Relaxed structures: R-3m Sb(0001) on F-43m InAs(111)A

4 cells of Sb(0001) on 4 of InAs(111)A, with [2-1-10] along [10-1]; the film is strained by −0.6% and −0.6% in the plane and +0.8% along its normal. The learned potential PET-MAD placed the film on the substrate, for up to three pairs of terminations. DFT then relaxed up to 6 Å on each side of the interface, with the rest of the substrate held and the rest of the film rigid, and the same atoms of each slab alone.

The strained slab of R-3m Sb(0001) alone (Sb32), relaxed in r2SCAN+rVV10:
32
Lattice="8.6093 0 0 -4.3047 7.4559 0 0 0 26.88" pbc="T T F"
Sb 3.782 0.645 6.93
Sb 8.087 0.645 6.929
Sb 1.63 4.372 6.93
Sb 5.935 4.372 6.924
Sb -0.517 3.126 8.458
Sb 3.792 3.127 8.458
Sb -2.667 6.851 8.457
Sb 1.638 6.854 8.459
Sb 1.643 1.877 10.781
Sb 5.948 1.877 10.782
Sb -0.509 5.605 10.782
Sb 3.796 5.605 10.782
Sb 3.808 0.627 12.306
Sb 8.113 0.627 12.306
Sb 1.656 4.355 12.306
Sb 5.96 4.355 12.306
Sb -0.497 3.113 14.586
Sb 3.808 3.113 14.586
Sb -2.649 6.841 14.586
Sb 1.656 6.841 14.586
Sb 1.66 1.874 16.088
Sb 5.965 1.874 16.088
Sb -0.492 5.602 16.088
Sb 3.813 5.602 16.088
Sb 3.81 0.632 18.424
Sb 8.115 0.632 18.424
Sb 1.658 4.36 18.424
Sb 5.963 4.36 18.424
Sb -0.496 3.118 19.937
Sb 3.809 3.118 19.937
Sb -2.648 6.846 19.937
Sb 1.656 6.846 19.937

The interface (As28In28Sb32), relaxed in r2SCAN+rVV10:
88
Lattice="8.6093 0 0 -4.3047 7.4559 0 0 0 51.2" pbc="T T F"
As 4.307 2.415 6.581
As -2.089 6.244 6.58
As 2.097 6.245 6.58
In 6.053 3.959 7.749
In 4.309 6.977 7.748
In 0.003 7.455 7.746
In 2.574 3.971 7.757
As 0 0.017 10.34
As -2.137 3.715 10.345
As 2.136 3.714 10.347
As 0 7.451 10.375
In 2.167 1.229 11.229
In 6.443 1.23 11.229
In -0.002 4.984 11.23
In 4.304 4.97 11.239
As 2.152 1.243 13.865
As 6.457 1.243 13.865
As 0 4.971 13.865
As 4.305 4.971 13.865
In 0 2.485 14.743
In 4.305 2.485 14.743
In -2.152 6.213 14.743
In 2.152 6.213 14.743
As 0 2.485 17.379
As 4.305 2.485 17.379
As -2.152 6.213 17.379
As 2.152 6.213 17.379
In 0 0 18.258
In 4.305 0 18.258
In -2.152 3.728 18.258
In 2.152 3.728 18.258
As 0 0 20.894
As 4.305 0 20.894
As -2.152 3.728 20.894
As 2.152 3.728 20.894
In 2.152 1.243 21.773
In 6.457 1.243 21.773
In 0 4.971 21.773
In 4.305 4.971 21.773
As 2.152 1.243 24.409
As 6.457 1.243 24.409
As 0 4.971 24.409
As 4.305 4.971 24.409
In 4.315 2.477 25.242
In 2.152 6.222 25.242
In -0.003 2.487 25.322
In -2.152 6.214 25.314
As 4.486 2.245 27.851
As 2.164 6.082 27.855
As 0.022 2.493 28
As -2.219 6.199 27.987
In 2.37 3.52 28.639
In 4.205 7.438 28.821
In 6.425 3.714 28.877
In 0.027 7.241 28.922
As 3.066 4.646 30.926
Sb 0.543 5.094 31.267
Sb 7.947 0.539 31.709
Sb 3.583 0.866 31.709
Sb 5.982 4.159 31.807
Sb -0.358 3.075 33.189
Sb 3.635 3.303 33.167
Sb -2.752 6.811 33.164
Sb 1.313 6.976 33.257
Sb 1.576 1.891 35.519
Sb 5.891 1.956 35.495
Sb -0.576 5.642 35.505
Sb 3.714 5.668 35.494
Sb 3.74 0.675 37.043
Sb 8.045 0.675 37.043
Sb 1.588 4.403 37.043
Sb 5.893 4.403 37.043
Sb -0.565 3.16 39.322
Sb 3.74 3.16 39.322
Sb -2.717 6.888 39.322
Sb 1.588 6.888 39.322
Sb 1.593 1.921 40.824
Sb 5.897 1.921 40.824
Sb -0.56 5.649 40.824
Sb 3.745 5.649 40.824
Sb 3.743 0.68 43.16
Sb 8.047 0.68 43.16
Sb 1.59 4.408 43.16
Sb 5.895 4.408 43.16
Sb -0.564 3.166 44.673
Sb 3.741 3.166 44.673
Sb -2.716 6.893 44.673
Sb 1.588 6.893 44.673
